Relaxed structures from a DFT study of WF6 adsorbed on fluorinated wurtzite ZnO(10-10), with 11.9 F per nm²

They can include metastable forms and reference structures, such as a clean host or a free molecule. Learned potentials proposed many of the starting structures, and made any amorphous part.

A slab (F38O48WZn64), relaxed in r2SCAN+rVV10 with the first 72 atoms held:
151
Lattice="12.9027 0 0 0 10.3924 0 0 0 34" pbc="T T F"
F 0.228 5.084 5
F 6.679 5.086 5.002
F 0.231 10.291 5
F 6.679 10.28 5.001
F 3.348 4.795 5.56
F 9.8 4.792 5.567
F 3.35 9.99 5.565
F 9.803 9.985 5.575
Zn 5.143 0.086 6.165
Zn 11.598 0.092 6.163
Zn 5.142 5.278 6.165
Zn 11.596 5.282 6.166
Zn 1.609 5.006 6.352
Zn 8.059 5.004 6.354
Zn 1.609 10.204 6.354
Zn 8.057 10.197 6.355
O 4.894 1.881 6.752
O 11.345 1.885 6.753
O 4.891 7.072 6.755
O 11.343 7.074 6.755
F 1.657 1.815 6.924
F 8.106 1.809 6.923
F 1.655 7.01 6.924
F 8.105 7.008 6.924
Zn 6.365 2.623 7.646
Zn 12.816 2.628 7.646
O 0.067 4.546 7.565
O 6.515 4.541 7.564
Zn 6.362 7.818 7.645
Zn 12.815 7.821 7.645
O 0.065 9.74 7.562
O 6.511 9.736 7.564
Zn 3.394 2.386 7.68
Zn 9.843 2.387 7.68
Zn 3.392 7.582 7.68
Zn 9.842 7.583 7.68
F 2.96 4.326 7.984
F 9.396 4.321 7.989
F 2.952 9.521 7.987
F 9.393 9.515 7.994
Zn 0.012 5.168 9.414
Zn 6.463 5.165 9.413
Zn 0.011 10.362 9.412
Zn 6.462 10.361 9.413
O 0.015 1.943 9.505
O 6.466 1.941 9.506
O 0.015 7.141 9.506
O 6.466 7.138 9.506
O 3.229 1.921 9.574
O 9.68 1.92 9.573
O 3.228 7.118 9.574
O 9.68 7.115 9.574
Zn 3.212 5.186 9.766
Zn 9.664 5.185 9.766
Zn 3.213 10.382 9.767
Zn 9.664 10.382 9.767
Zn 1.595 2.583 10.441
Zn 4.875 2.57 10.447
Zn 8.046 2.583 10.441
Zn 11.327 2.569 10.447
Zn 1.595 7.781 10.441
Zn 4.876 7.765 10.447
Zn 8.047 7.78 10.441
Zn 11.326 7.766 10.447
O 1.552 4.545 10.519
O 4.884 4.542 10.481
O 8.002 4.544 10.52
O 11.336 4.541 10.481
O 1.551 9.742 10.519
O 4.884 9.737 10.481
O 8.002 9.741 10.52
O 11.336 9.738 10.481
Zn 4.898 0.025 12.321
O 7.979 1.947 12.31
O 11.335 1.941 12.342
O 1.583 1.983 12.326
Zn 8.041 5.219 12.343
Zn 11.37 5.198 12.32
O 1.554 7.121 12.302
O 4.922 7.139 12.333
O 7.999 7.181 12.319
O 11.344 7.165 12.337
Zn 1.546 0.021 12.353
O 4.874 1.988 12.367
Zn 1.609 5.154 12.419
Zn 4.872 5.158 12.369
Zn 8 10.379 12.384
Zn 11.316 10.359 12.352
Zn 9.656 2.596 13.026
Zn 3.224 7.741 13.022
Zn 3.213 2.655 13.135
Zn 9.675 7.797 13.07
O 3.241 9.702 13.11
O 9.698 4.534 13.155
O 9.65 9.734 13.241
O 6.481 4.506 13.257
O 12.895 4.529 13.291
O 12.894 9.737 13.284
Zn 0.013 2.572 13.428
O 3.27 4.584 13.383
Zn 0.034 7.77 13.426
Zn 6.453 7.818 13.428
O 6.413 9.801 13.398
Zn 6.467 2.547 13.464
F 9.321 1.728 14.8
F 9.501 6.908 14.837
F 2.994 1.665 14.866
F 3.069 7.162 14.881
Zn 9.937 4.966 15.037
Zn 6.602 5.355 14.971
Zn 3.214 10.103 14.961
Zn 12.77 0.021 15.146
Zn 6.38 0.061 15.236
Zn 12.748 5.224 15.152
Zn 9.792 10.187 15.153
O 0.106 1.914 15.258
O 0.044 7.117 15.252
O 6.596 7.251 15.266
O 6.479 1.98 15.363
Zn 3.363 5.04 15.384
F 1.554 9.418 15.637
F 1.542 4.384 15.683
F 8.195 4.372 15.704
F 8.055 9.644 15.965
O 11.309 9.681 16.041
O 11.331 4.414 16.075
O 5.144 4.856 16.087
O 4.705 9.864 16.141
Zn 1.666 2.398 16.477
Zn 8.165 2.458 16.466
Zn 1.635 7.466 16.519
Zn 8.087 7.546 16.49
Zn 11.615 7.898 16.637
Zn 11.661 2.637 16.663
Zn 5.325 2.998 16.757
F 3.372 3.194 16.903
F 3.106 6.254 17.129
Zn 5.221 6.49 17.13
F 9.888 2.05 17.217
F 9.816 7.516 17.279
F 2.794 0.657 17.46
F 0.293 2.475 17.826
F 6.949 3.046 17.811
F 7.034 6.556 17.793
F 0.213 7.638 17.817
F 2.828 8.794 17.761
W 4.346 9.962 17.968
F 4.863 1.412 18.113
F 6.209 9.966 18.197
F 4.923 8.091 18.253
F 3.943 10.048 19.759

A slab (F38O48WZn64), relaxed in r2SCAN+rVV10 with the first 72 atoms held:
151
Lattice="12.9027 0 0 0 10.3924 0 0 0 34" pbc="T T F"
F 0.228 5.084 5
F 6.679 5.086 5.002
F 0.231 10.291 5
F 6.679 10.28 5.001
F 3.348 4.795 5.56
F 9.8 4.792 5.567
F 3.35 9.99 5.565
F 9.803 9.985 5.575
Zn 5.143 0.086 6.165
Zn 11.598 0.092 6.163
Zn 5.142 5.278 6.165
Zn 11.596 5.282 6.166
Zn 1.609 5.006 6.352
Zn 8.059 5.004 6.354
Zn 1.609 10.204 6.354
Zn 8.057 10.197 6.355
O 4.894 1.881 6.752
O 11.345 1.885 6.753
O 4.891 7.072 6.755
O 11.343 7.074 6.755
F 1.657 1.815 6.924
F 8.106 1.809 6.923
F 1.655 7.01 6.924
F 8.105 7.008 6.924
Zn 6.365 2.623 7.646
Zn 12.816 2.628 7.646
O 0.067 4.546 7.565
O 6.515 4.541 7.564
Zn 6.362 7.818 7.645
Zn 12.815 7.821 7.645
O 0.065 9.74 7.562
O 6.511 9.736 7.564
Zn 3.394 2.386 7.68
Zn 9.843 2.387 7.68
Zn 3.392 7.582 7.68
Zn 9.842 7.583 7.68
F 2.96 4.326 7.984
F 9.396 4.321 7.989
F 2.952 9.521 7.987
F 9.393 9.515 7.994
Zn 0.012 5.168 9.414
Zn 6.463 5.165 9.413
Zn 0.011 10.362 9.412
Zn 6.462 10.361 9.413
O 0.015 1.943 9.505
O 6.466 1.941 9.506
O 0.015 7.141 9.506
O 6.466 7.138 9.506
O 3.229 1.921 9.574
O 9.68 1.92 9.573
O 3.228 7.118 9.574
O 9.68 7.115 9.574
Zn 3.212 5.186 9.766
Zn 9.664 5.185 9.766
Zn 3.213 10.382 9.767
Zn 9.664 10.382 9.767
Zn 1.595 2.583 10.441
Zn 4.875 2.57 10.447
Zn 8.046 2.583 10.441
Zn 11.327 2.569 10.447
Zn 1.595 7.781 10.441
Zn 4.876 7.765 10.447
Zn 8.047 7.78 10.441
Zn 11.326 7.766 10.447
O 1.552 4.545 10.519
O 4.884 4.542 10.481
O 8.002 4.544 10.52
O 11.336 4.541 10.481
O 1.551 9.742 10.519
O 4.884 9.737 10.481
O 8.002 9.741 10.52
O 11.336 9.738 10.481
Zn 8.034 0.043 12.335
O 4.936 1.941 12.317
O 8.034 2 12.323
O 11.344 1.95 12.311
Zn 4.869 5.219 12.34
Zn 11.321 5.163 12.347
O 7.979 7.145 12.305
O 11.322 7.132 12.336
O 1.56 7.168 12.309
Zn 11.349 10.382 12.321
O 1.617 1.916 12.352
Zn 1.566 5.202 12.381
Zn 7.992 5.185 12.38
O 4.875 7.188 12.359
Zn 1.598 10.329 12.418
Zn 4.859 10.358 12.37
Zn 9.653 7.803 13.014
Zn 3.266 2.592 13.053
Zn 9.701 2.612 13.096
Zn 3.198 7.805 13.12
O 3.237 4.544 13.185
O 9.647 4.552 13.23
O 6.478 9.708 13.238
O 9.675 9.74 13.172
O 12.892 4.496 13.264
O 12.877 9.684 13.26
Zn 0.019 2.537 13.394
Zn 6.465 2.661 13.38
O 6.407 4.645 13.424
Zn 0.005 7.722 13.44
Zn 6.466 7.756 13.436
O 3.26 9.756 13.387
F 2.939 6.781 14.791
F 9.314 6.968 14.8
F 9.803 1.76 14.881
Zn 6.603 0.081 14.98
F 3.824 2.564 14.971
Zn 9.933 10.163 15.047
Zn 3.3 4.785 15.128
Zn 9.781 5.048 15.13
Zn 12.742 5.085 15.145
Zn 12.724 10.323 15.131
O 12.81 1.836 15.202
O 6.7 1.989 15.16
Zn 6.369 5.397 15.238
O 0.037 6.979 15.237
O 6.5 7.316 15.371
Zn 3.301 9.936 15.39
F 1.532 4.034 15.634
F 1.446 9.325 15.568
F 8.211 9.641 15.81
O 11.241 4.396 16.016
F 8.036 4.537 15.952
O 11.308 9.551 16.092
O 5.081 10.187 16.091
O 4.862 4.797 16.29
Zn 1.673 7.366 16.438
Zn 4.906 1.748 16.454
Zn 11.304 2.564 16.514
Zn 8.182 7.682 16.497
Zn 1.293 2.27 16.56
Zn 7.835 2.56 16.595
Zn 11.67 7.768 16.649
F 2.752 1.061 16.676
Zn 5.365 8.339 16.802
F 3.376 8.364 16.759
F 2.779 5.7 17.13
F 9.884 7.19 17.223
F 9.525 2.294 17.348
F 6.223 2.377 17.692
F 3.469 3.367 17.715
F 12.778 2.407 17.809
F 0.317 7.581 17.793
F 6.974 8.304 17.851
W 4.484 4.967 18.141
F 6.351 5.209 18.149
F 4.708 6.856 18.211
F 3.235 5.391 19.437
F 5.041 3.839 19.477

A slab (F38O48WZn64), relaxed in r2SCAN+rVV10 with the first 72 atoms held:
151
Lattice="12.9027 0 0 0 10.3924 0 0 0 34" pbc="T T F"
F 0.228 5.084 5
F 6.679 5.086 5.002
F 0.231 10.291 5
F 6.679 10.28 5.001
F 3.348 4.795 5.56
F 9.8 4.792 5.567
F 3.35 9.99 5.565
F 9.803 9.985 5.575
Zn 5.143 0.086 6.165
Zn 11.598 0.092 6.163
Zn 5.142 5.278 6.165
Zn 11.596 5.282 6.166
Zn 1.609 5.006 6.352
Zn 8.059 5.004 6.354
Zn 1.609 10.204 6.354
Zn 8.057 10.197 6.355
O 4.894 1.881 6.752
O 11.345 1.885 6.753
O 4.891 7.072 6.755
O 11.343 7.074 6.755
F 1.657 1.815 6.924
F 8.106 1.809 6.923
F 1.655 7.01 6.924
F 8.105 7.008 6.924
Zn 6.365 2.623 7.646
Zn 12.816 2.628 7.646
O 0.067 4.546 7.565
O 6.515 4.541 7.564
Zn 6.362 7.818 7.645
Zn 12.815 7.821 7.645
O 0.065 9.74 7.562
O 6.511 9.736 7.564
Zn 3.394 2.386 7.68
Zn 9.843 2.387 7.68
Zn 3.392 7.582 7.68
Zn 9.842 7.583 7.68
F 2.96 4.326 7.984
F 9.396 4.321 7.989
F 2.952 9.521 7.987
F 9.393 9.515 7.994
Zn 0.012 5.168 9.414
Zn 6.463 5.165 9.413
Zn 0.011 10.362 9.412
Zn 6.462 10.361 9.413
O 0.015 1.943 9.505
O 6.466 1.941 9.506
O 0.015 7.141 9.506
O 6.466 7.138 9.506
O 3.229 1.921 9.574
O 9.68 1.92 9.573
O 3.228 7.118 9.574
O 9.68 7.115 9.574
Zn 3.212 5.186 9.766
Zn 9.664 5.185 9.766
Zn 3.213 10.382 9.767
Zn 9.664 10.382 9.767
Zn 1.595 2.583 10.441
Zn 4.875 2.57 10.447
Zn 8.046 2.583 10.441
Zn 11.327 2.569 10.447
Zn 1.595 7.781 10.441
Zn 4.876 7.765 10.447
Zn 8.047 7.78 10.441
Zn 11.326 7.766 10.447
O 1.552 4.545 10.519
O 4.884 4.542 10.481
O 8.002 4.544 10.52
O 11.336 4.541 10.481
O 1.551 9.742 10.519
O 4.884 9.737 10.481
O 8.002 9.741 10.52
O 11.336 9.738 10.481
Zn 4.907 0.005 12.332
O 8.086 1.936 12.277
O 11.393 1.947 12.305
O 1.597 1.962 12.314
Zn 4.895 5.175 12.339
Zn 11.338 5.172 12.34
O 4.856 7.147 12.34
O 7.988 7.139 12.308
O 11.321 7.15 12.342
O 1.557 7.173 12.318
Zn 1.55 0.001 12.374
O 4.939 1.978 12.377
Zn 1.562 5.205 12.379
Zn 8.018 5.174 12.377
Zn 8.02 10.376 12.381
Zn 11.325 10.375 12.356
Zn 3.242 2.596 13.083
Zn 9.717 2.551 13.098
Zn 9.65 7.798 13.068
Zn 3.204 7.852 13.07
O 3.242 4.543 13.233
O 9.674 4.503 13.186
O 3.256 9.797 13.249
O 6.434 4.513 13.348
O 12.901 4.545 13.308
O 6.433 9.712 13.322
O 9.664 9.732 13.255
O 12.893 9.752 13.32
Zn 6.572 2.539 13.433
Zn 0.031 2.572 13.42
Zn 6.442 7.747 13.403
Zn 12.897 7.787 13.42
F 9.375 6.882 14.818
F 2.95 6.999 14.848
F 10.149 1.763 14.852
F 2.954 1.932 14.952
O 7.205 1.75 15.059
Zn 9.846 4.937 15.078
Zn 3.341 5.021 15.088
Zn 3.284 10.384 15.1
Zn 6.533 10.388 15.142
Zn 12.782 0.063 15.186
Zn 6.402 5.215 15.152
Zn 12.712 5.233 15.161
O 0.019 7.136 15.249
Zn 9.811 10.2 15.167
O 0.134 1.96 15.258
O 6.476 7.177 15.25
F 1.636 9.489 15.668
F 8.097 4.467 15.832
F 1.59 4.559 15.815
F 8.139 9.421 15.918
O 11.295 4.424 16.063
O 11.334 9.688 16.085
O 4.87 9.8 16.102
O 4.808 5.045 16.255
Zn 1.611 7.585 16.418
Zn 11.397 2.574 16.547
Zn 8.097 7.423 16.465
F 4.963 1.739 16.608
Zn 1.439 2.587 16.594
Zn 7.841 2.515 16.674
Zn 11.616 7.905 16.669
Zn 5.179 7.029 16.826
F 3.019 0.491 17.334
F 9.602 2.185 17.306
F 9.85 7.36 17.261
F 3.374 7.518 17.284
Zn 4.79 3.536 17.497
F 2.906 3.251 17.635
F 6.871 6.596 17.724
W 4.852 0.119 17.844
F 12.858 2.413 17.823
F 0.283 7.707 17.804
F 6.682 0.598 17.875
F 6.649 3.422 17.884
F 5.746 8.857 18.149
F 4.737 1.635 18.971
F 3.905 9.758 19.223

A slab (F38O48WZn64), relaxed in r2SCAN+rVV10 with the first 72 atoms held:
151
Lattice="12.9027 0 0 0 10.3924 0 0 0 34" pbc="T T F"
F 0.228 5.084 5
F 6.679 5.086 5.002
F 0.231 10.291 5
F 6.679 10.28 5.001
F 3.348 4.795 5.56
F 9.8 4.792 5.567
F 3.35 9.99 5.565
F 9.803 9.985 5.575
Zn 5.143 0.086 6.165
Zn 11.598 0.092 6.163
Zn 5.142 5.278 6.165
Zn 11.596 5.282 6.166
Zn 1.609 5.006 6.352
Zn 8.059 5.004 6.354
Zn 1.609 10.204 6.354
Zn 8.057 10.197 6.355
O 4.894 1.881 6.752
O 11.345 1.885 6.753
O 4.891 7.072 6.755
O 11.343 7.074 6.755
F 1.657 1.815 6.924
F 8.106 1.809 6.923
F 1.655 7.01 6.924
F 8.105 7.008 6.924
Zn 6.365 2.623 7.646
Zn 12.816 2.628 7.646
O 0.067 4.546 7.565
O 6.515 4.541 7.564
Zn 6.362 7.818 7.645
Zn 12.815 7.821 7.645
O 0.065 9.74 7.562
O 6.511 9.736 7.564
Zn 3.394 2.386 7.68
Zn 9.843 2.387 7.68
Zn 3.392 7.582 7.68
Zn 9.842 7.583 7.68
F 2.96 4.326 7.984
F 9.396 4.321 7.989
F 2.952 9.521 7.987
F 9.393 9.515 7.994
Zn 0.012 5.168 9.414
Zn 6.463 5.165 9.413
Zn 0.011 10.362 9.412
Zn 6.462 10.361 9.413
O 0.015 1.943 9.505
O 6.466 1.941 9.506
O 0.015 7.141 9.506
O 6.466 7.138 9.506
O 3.229 1.921 9.574
O 9.68 1.92 9.573
O 3.228 7.118 9.574
O 9.68 7.115 9.574
Zn 3.212 5.186 9.766
Zn 9.664 5.185 9.766
Zn 3.213 10.382 9.767
Zn 9.664 10.382 9.767
Zn 1.595 2.583 10.441
Zn 4.875 2.57 10.447
Zn 8.046 2.583 10.441
Zn 11.327 2.569 10.447
Zn 1.595 7.781 10.441
Zn 4.876 7.765 10.447
Zn 8.047 7.78 10.441
Zn 11.326 7.766 10.447
O 1.552 4.545 10.519
O 4.884 4.542 10.481
O 8.002 4.544 10.52
O 11.336 4.541 10.481
O 1.551 9.742 10.519
O 4.884 9.737 10.481
O 8.002 9.741 10.52
O 11.336 9.738 10.481
O 4.894 1.949 12.341
O 1.548 1.96 12.306
O 8.001 1.961 12.31
O 11.345 1.956 12.342
Zn 4.906 5.179 12.347
Zn 11.362 5.175 12.345
O 1.551 7.159 12.308
O 4.894 7.154 12.349
O 7.995 7.157 12.313
O 11.344 7.15 12.342
Zn 4.906 10.364 12.349
Zn 11.358 10.374 12.344
Zn 1.573 5.196 12.375
Zn 8.018 5.193 12.378
Zn 1.569 10.39 12.375
Zn 8.016 10.389 12.377
Zn 3.217 2.6 13.039
Zn 9.666 2.604 13.046
Zn 9.664 7.794 13.044
Zn 3.216 7.795 13.057
O 3.238 4.536 13.207
O 9.692 4.542 13.202
O 3.233 9.734 13.21
O 9.689 9.732 13.198
O 0.014 4.548 13.334
O 6.457 4.563 13.346
O 0.008 9.749 13.336
O 6.461 9.731 13.335
Zn 0.017 2.578 13.422
Zn 6.464 2.592 13.417
Zn 0.015 7.779 13.418
Zn 6.466 7.76 13.448
F 9.433 1.737 14.825
F 2.938 1.756 14.819
F 2.952 6.916 14.826
F 9.403 6.946 14.831
Zn 3.408 4.976 15.105
Zn 9.863 5.002 15.095
Zn 3.387 10.21 15.101
Zn 9.866 10.181 15.089
Zn 6.367 0.045 15.18
Zn 12.807 0.04 15.193
Zn 6.364 5.221 15.224
Zn 12.825 5.235 15.187
O 0.06 1.957 15.272
O 6.522 1.959 15.255
O 6.511 7.144 15.312
O 0.067 7.154 15.264
F 8.133 4.375 15.815
F 8.127 9.63 15.85
F 1.669 4.417 15.883
F 1.659 9.628 15.879
O 4.876 4.457 16.075
O 11.338 4.51 16.069
O 4.873 9.729 16.059
O 11.332 9.675 16.068
Zn 8.082 2.399 16.439
Zn 1.613 2.42 16.47
Zn 1.61 7.629 16.455
Zn 8.072 7.644 16.476
Zn 5.146 2.667 16.678
Zn 11.597 2.716 16.657
Zn 11.593 7.883 16.658
Zn 5.149 7.953 16.683
F 3.348 2.159 17.25
F 3.35 7.451 17.239
F 9.811 2.221 17.259
F 9.803 7.388 17.266
F 6.71 2.413 17.81
F 0.235 2.545 17.823
F 0.234 7.712 17.818
F 6.723 7.981 17.822
F 6.921 5.26 18.125
F 4.903 3.942 19.134
F 4.944 6.506 19.291
W 6.109 5.173 19.793
F 7.256 3.832 20.279
F 7.287 6.43 20.415
F 5.305 5.089 21.436

A slab (F38O48WZn64), relaxed in r2SCAN+rVV10 with the first 72 atoms held:
151
Lattice="12.9027 0 0 0 10.3924 0 0 0 34" pbc="T T F"
F 0.228 5.084 5
F 6.679 5.086 5.002
F 0.231 10.291 5
F 6.679 10.28 5.001
F 3.348 4.795 5.56
F 9.8 4.792 5.567
F 3.35 9.99 5.565
F 9.803 9.985 5.575
Zn 5.143 0.086 6.165
Zn 11.598 0.092 6.163
Zn 5.142 5.278 6.165
Zn 11.596 5.282 6.166
Zn 1.609 5.006 6.352
Zn 8.059 5.004 6.354
Zn 1.609 10.204 6.354
Zn 8.057 10.197 6.355
O 4.894 1.881 6.752
O 11.345 1.885 6.753
O 4.891 7.072 6.755
O 11.343 7.074 6.755
F 1.657 1.815 6.924
F 8.106 1.809 6.923
F 1.655 7.01 6.924
F 8.105 7.008 6.924
Zn 6.365 2.623 7.646
Zn 12.816 2.628 7.646
O 0.067 4.546 7.565
O 6.515 4.541 7.564
Zn 6.362 7.818 7.645
Zn 12.815 7.821 7.645
O 0.065 9.74 7.562
O 6.511 9.736 7.564
Zn 3.394 2.386 7.68
Zn 9.843 2.387 7.68
Zn 3.392 7.582 7.68
Zn 9.842 7.583 7.68
F 2.96 4.326 7.984
F 9.396 4.321 7.989
F 2.952 9.521 7.987
F 9.393 9.515 7.994
Zn 0.012 5.168 9.414
Zn 6.463 5.165 9.413
Zn 0.011 10.362 9.412
Zn 6.462 10.361 9.413
O 0.015 1.943 9.505
O 6.466 1.941 9.506
O 0.015 7.141 9.506
O 6.466 7.138 9.506
O 3.229 1.921 9.574
O 9.68 1.92 9.573
O 3.228 7.118 9.574
O 9.68 7.115 9.574
Zn 3.212 5.186 9.766
Zn 9.664 5.185 9.766
Zn 3.213 10.382 9.767
Zn 9.664 10.382 9.767
Zn 1.595 2.583 10.441
Zn 4.875 2.57 10.447
Zn 8.046 2.583 10.441
Zn 11.327 2.569 10.447
Zn 1.595 7.781 10.441
Zn 4.876 7.765 10.447
Zn 8.047 7.78 10.441
Zn 11.326 7.766 10.447
O 1.552 4.545 10.519
O 4.884 4.542 10.481
O 8.002 4.544 10.52
O 11.336 4.541 10.481
O 1.551 9.742 10.519
O 4.884 9.737 10.481
O 8.002 9.741 10.52
O 11.336 9.738 10.481
Zn 4.867 0.007 12.342
O 1.581 1.949 12.325
O 11.329 1.933 12.341
O 7.979 1.973 12.314
Zn 4.882 5.191 12.35
Zn 11.34 5.191 12.327
O 1.584 7.135 12.315
O 4.919 7.168 12.344
O 8.043 7.173 12.31
O 11.345 7.152 12.307
Zn 11.341 10.351 12.349
Zn 8.025 0.008 12.363
O 4.87 1.978 12.359
Zn 1.569 5.167 12.386
Zn 8.001 5.214 12.367
Zn 1.577 10.377 12.379
Zn 9.662 2.617 13.032
Zn 3.208 2.609 13.132
Zn 3.237 7.786 13.07
Zn 9.688 7.792 13.108
O 9.672 4.551 13.175
O 9.669 9.741 13.216
O 12.884 4.484 13.262
O 3.243 4.557 13.278
O 6.437 4.562 13.333
O 0.009 9.707 13.3
O 3.243 9.733 13.268
O 6.433 9.811 13.335
Zn 0.011 2.524 13.425
Zn 6.455 2.604 13.424
Zn 0.011 7.736 13.394
Zn 6.498 7.834 13.408
F 9.322 1.782 14.81
F 3.046 1.685 14.928
F 9.944 6.964 14.885
F 3.086 7.102 14.916
Zn 6.463 0.163 15.123
Zn 9.877 4.988 15.068
Zn 12.696 5.116 15.121
Zn 6.467 5.363 15.128
Zn 9.812 10.236 15.112
Zn 3.273 5.096 15.167
O 12.826 7.018 15.187
O 6.786 7.211 15.168
Zn 3.195 10.1 15.168
Zn 12.781 10.325 15.173
O 0.103 1.839 15.256
O 6.44 2.057 15.329
F 1.562 4.273 15.632
F 8.146 4.426 15.749
F 1.528 9.258 15.764
F 4.942 9.58 15.909
F 8.083 9.757 15.87
O 11.287 4.305 16.039
O 11.277 9.667 16.05
O 4.894 4.831 16.127
Zn 1.607 2.404 16.478
Zn 8.092 2.517 16.483
Zn 1.325 7.343 16.508
Zn 11.292 7.817 16.524
Zn 11.584 2.536 16.651
Zn 5.194 2.937 16.718
Zn 7.681 7.741 16.761
F 3.32 2.818 17.238
F 2.669 6.147 17.194
F 3.183 0.038 17.254
F 9.787 2.042 17.25
Zn 4.71 6.332 17.348
F 9.49 7.593 17.325
F 5.389 1.041 17.779
F 0.221 2.393 17.82
F 6.82 3.192 17.757
F 12.789 7.59 17.764
F 6.497 9.238 17.766
F 6.539 6.521 17.855
O 4.2 8.097 18.045
W 4.691 9.734 18.338
F 3.435 10.267 19.575
F 5.619 9.603 19.92
